Relaxed structures: NiSb2 with Pt on 1 of 8 Ni sites and Bi on 5 of 16 Sb sites

The cell and atoms relaxed within their starting symmetry. The learned potential PET-MAD chose the sites of any additives.

The crystal (Bi5Ni7PtSb11), relaxed in r2SCAN:
{"group": "Cm", "cell": {"a": 10.628, "b": 15.704, "c": 8.31, "beta": 129.33}, "sites": [["Bi", "2a", 0.21, 0, 0.6426], ["Bi", "4b", 0.2116, 0.2506, 0.6422], ["Bi", "4b", 0.4317, 0.1243, 0.1412], ["Ni", "2a", 0.012, 0.5, 0.0021], ["Ni", "4b", 0.0093, 0.2477, 0.0058], ["Ni", "4b", 0.4895, 0.3746, 0.4926], ["Ni", "4b", 0.497, 0.1233, 0.5058], ["Pt", "2a", 0.4965, 0.5, 0.9973], ["Sb", "2a", 0.1992, 0.5, 0.6278], ["Sb", "2a", 0.2887, 0.5, 0.3594], ["Sb", "2a", 0.2952, 0, 0.366], ["Sb", "4b", 0.0673, 0.1284, 0.8511], ["Sb", "4b", 0.0741, 0.374, 0.8644], ["Sb", "4b", 0.2919, 0.2474, 0.3576], ["Sb", "4b", 0.4267, 0.3702, 0.1418]]}
